Relaxed structures from a DFT study of the bcc Mo(110) / 28.3 O atoms per nm² / bcc W(110) junction

They can include metastable forms and reference structures, such as a clean host or a free molecule. Learned potentials proposed many of the starting structures, and made any amorphous part.

One of the parted halves (O8W40), relaxed in r2SCAN with the first 16 atoms held:
48
Lattice="7.7401 0 0 2.58 7.2975 0 0 0 37" pbc="T T F"
W 7.734 0.006 28.005
W 5.154 0.918 28.005
W 2.574 1.831 28.005
W 7.734 2.743 28.005
W 5.154 3.655 28.005
W 2.574 4.567 28.005
W 7.734 5.479 28.005
W 5.154 6.392 28.005
W 3.864 0.006 30.251
W 1.284 0.918 30.251
W 6.444 1.831 30.251
W 3.864 2.743 30.251
W 9.024 3.655 30.251
W 6.444 4.567 30.251
W 3.864 5.479 30.251
W 9.024 6.392 30.251
O 7.44 0.414 20.066
O 4.86 1.327 20.065
O 2.28 2.239 20.066
O 7.439 3.151 20.065
O 4.861 4.064 20.066
O 2.281 4.976 20.066
O 7.44 5.887 20.065
O 4.86 6.8 20.065
W 1.351 0.816 21.255
W 6.511 1.728 21.254
W 3.932 2.641 21.254
W 1.351 3.553 21.254
W 6.512 4.465 21.254
W 3.932 5.377 21.254
W 9.091 6.289 21.254
W 6.512 7.202 21.254
W 5.176 0.886 23.501
W 2.596 1.798 23.5
W 7.756 2.71 23.501
W 5.176 3.622 23.501
W 2.597 4.535 23.501
W 7.757 5.447 23.501
W 5.177 6.359 23.501
W 2.596 7.271 23.5
W 1.288 0.91 25.76
W 6.448 1.823 25.76
W 3.868 2.735 25.76
W 9.028 3.647 25.76
W 6.448 4.56 25.76
W 3.868 5.472 25.76
W 9.028 6.384 25.76
W 6.448 7.296 25.76

One of the parted halves (Mo42O9), relaxed in r2SCAN with the first 16 atoms held:
51
Lattice="7.7401 0 0 2.58 7.2975 0 0 0 37" pbc="T T F"
Mo 3.87 0 6.5
Mo 1.29 0.912 6.5
Mo 6.45 1.824 6.5
Mo 3.87 2.737 6.5
Mo 1.29 3.649 6.5
Mo 6.45 4.561 6.5
Mo 3.87 5.473 6.5
Mo 9.03 6.385 6.5
Mo 0 0 8.722
Mo 5.16 0.912 8.722
Mo 2.58 1.824 8.722
Mo 7.74 2.737 8.722
Mo 5.16 3.649 8.722
Mo 2.58 4.561 8.722
Mo 7.74 5.473 8.722
Mo 5.16 6.385 8.722
Mo 3.878 0.003 10.939
Mo 1.295 0.907 10.949
Mo 6.455 1.824 10.934
Mo 3.873 2.73 10.945
Mo 1.304 3.647 10.937
Mo 6.448 4.567 10.937
Mo 3.878 5.473 10.932
Mo 9.028 6.393 10.947
Mo 5.163 3.605 13.149
Mo 5.172 0.887 13.217
Mo 2.614 1.778 13.205
Mo 7.75 2.715 13.156
Mo 2.591 4.535 13.17
Mo 7.764 5.445 13.169
Mo 5.168 6.357 13.196
Mo 2.6 7.273 13.16
Mo 6.462 4.457 15.338
Mo 1.367 0.833 15.413
Mo 6.571 1.743 15.373
Mo 1.383 3.537 15.372
Mo 3.99 5.418 15.378
Mo 9.084 6.297 15.409
Mo 3.907 2.674 15.479
Mo 6.586 7.12 15.527
O 2.282 2.24 16.599
O 4.853 4.11 16.587
O 4.873 6.825 16.599
O 7.348 0.412 16.729
O 7.443 3.308 16.719
O 4.857 1.403 16.801
O 1.942 4.921 16.829
Mo 7.806 5.273 17.429
Mo 5.916 0.464 18.173
O 7.285 6.495 18.799
O 6.914 0.856 19.465

One of the parted halves (O7W40), relaxed in r2SCAN with the first 16 atoms held:
47
Lattice="7.7401 0 0 2.58 7.2975 0 0 0 37" pbc="T T F"
W 7.734 0.006 28.005
W 5.154 0.918 28.005
W 2.574 1.831 28.005
W 7.734 2.743 28.005
W 5.154 3.655 28.005
W 2.574 4.567 28.005
W 7.734 5.479 28.005
W 5.154 6.392 28.005
W 3.864 0.006 30.251
W 1.284 0.918 30.251
W 6.444 1.831 30.251
W 3.864 2.743 30.251
W 9.024 3.655 30.251
W 6.444 4.567 30.251
W 3.864 5.479 30.251
W 9.024 6.392 30.251
O 7.395 0.458 20.071
O 4.868 1.352 20.081
O 2.255 2.297 20.071
O 4.891 4.081 20.066
O 2.255 4.979 20.081
O 7.414 5.866 20.066
O 4.835 6.837 20.059
W 1.305 0.884 21.223
W 6.532 4.436 21.247
W 6.488 1.741 21.301
W 3.94 2.663 21.258
W 1.349 3.58 21.302
W 3.937 5.404 21.256
W 9.069 6.29 21.259
W 6.485 7.205 21.255
W 5.174 0.89 23.494
W 2.594 1.799 23.5
W 7.754 2.714 23.526
W 5.176 3.629 23.505
W 2.595 4.539 23.493
W 7.751 5.449 23.505
W 5.173 6.364 23.483
W 2.596 7.274 23.501
W 1.289 0.909 25.76
W 6.447 1.827 25.76
W 3.865 2.736 25.755
W 9.025 3.65 25.76
W 6.445 4.564 25.759
W 3.868 5.473 25.762
W 9.028 6.387 25.755
W 6.447 7.297 25.762

One of the parted halves (Mo40O8), relaxed in r2SCAN with the first 16 atoms held:
48
Lattice="7.7401 0 0 2.58 7.2975 0 0 0 37" pbc="T T F"
Mo 3.87 0 6.5
Mo 1.29 0.912 6.5
Mo 6.45 1.824 6.5
Mo 3.87 2.737 6.5
Mo 1.29 3.649 6.5
Mo 6.45 4.561 6.5
Mo 3.87 5.473 6.5
Mo 9.03 6.385 6.5
Mo 0 0 8.722
Mo 5.16 0.912 8.722
Mo 2.58 1.824 8.722
Mo 7.74 2.737 8.722
Mo 5.16 3.649 8.722
Mo 2.58 4.561 8.722
Mo 7.74 5.473 8.722
Mo 5.16 6.385 8.722
Mo 1.293 0.906 10.937
Mo 6.453 1.818 10.938
Mo 3.873 2.73 10.937
Mo 1.293 3.642 10.937
Mo 6.453 4.554 10.937
Mo 3.873 5.467 10.937
Mo 9.033 6.379 10.937
Mo 6.453 7.291 10.937
Mo 5.186 0.876 13.183
Mo 2.607 1.788 13.183
Mo 7.766 2.7 13.183
Mo 5.187 3.613 13.183
Mo 2.606 4.524 13.183
Mo 7.767 5.437 13.183
Mo 5.186 6.349 13.183
Mo 2.607 7.262 13.183
Mo 1.36 0.807 15.426
Mo 6.519 1.719 15.426
Mo 3.939 2.631 15.426
Mo 1.359 3.543 15.427
Mo 6.52 4.455 15.426
Mo 3.939 5.367 15.427
Mo 9.1 6.28 15.426
Mo 6.519 7.191 15.426
O 7.458 0.391 16.581
O 4.878 1.303 16.581
O 2.298 2.216 16.581
O 7.457 3.128 16.581
O 4.878 4.04 16.581
O 2.298 4.952 16.581
O 7.458 5.864 16.581
O 4.878 6.777 16.581

One of the parted halves (Mo2O8W40), relaxed in r2SCAN with the first 16 atoms held:
50
Lattice="7.7401 0 0 2.58 7.2975 0 0 0 37" pbc="T T F"
W 7.734 0.006 28.005
W 5.154 0.918 28.005
W 2.574 1.831 28.005
W 7.734 2.743 28.005
W 5.154 3.655 28.005
W 2.574 4.567 28.005
W 7.734 5.479 28.005
W 5.154 6.392 28.005
W 3.864 0.006 30.251
W 1.284 0.918 30.251
W 6.444 1.831 30.251
W 3.864 2.743 30.251
W 9.024 3.655 30.251
W 6.444 4.567 30.251
W 3.864 5.479 30.251
W 9.024 6.392 30.251
O 2.585 6.572 17.848
O 5.644 1.251 17.967
O 8.146 4.562 17.987
Mo 6.96 0.688 18.823
Mo 9.492 5.168 18.779
O 8.003 2.054 19.853
O 2.945 4.041 19.876
O 2.889 1.302 20.08
O 5.517 3.182 20.115
O 5.451 5.876 20.094
W 3.853 2.726 21.208
W 3.771 5.666 21.233
W 8.95 6.504 21.212
W 1.249 1.001 21.318
W 6.452 1.87 21.335
W 8.993 3.864 21.276
W 6.415 4.591 21.301
W 6.402 7.296 21.285
W 7.714 0.027 23.526
W 5.135 0.929 23.53
W 2.564 1.857 23.49
W 7.725 2.759 23.525
W 5.131 3.676 23.482
W 2.559 4.591 23.472
W 7.727 5.492 23.529
W 5.143 6.411 23.492
W 3.863 0.016 25.758
W 1.285 0.918 25.755
W 6.437 1.836 25.757
W 3.859 2.754 25.764
W 9.027 3.656 25.756
W 6.441 4.573 25.752
W 3.865 5.482 25.757
W 9.027 6.388 25.757
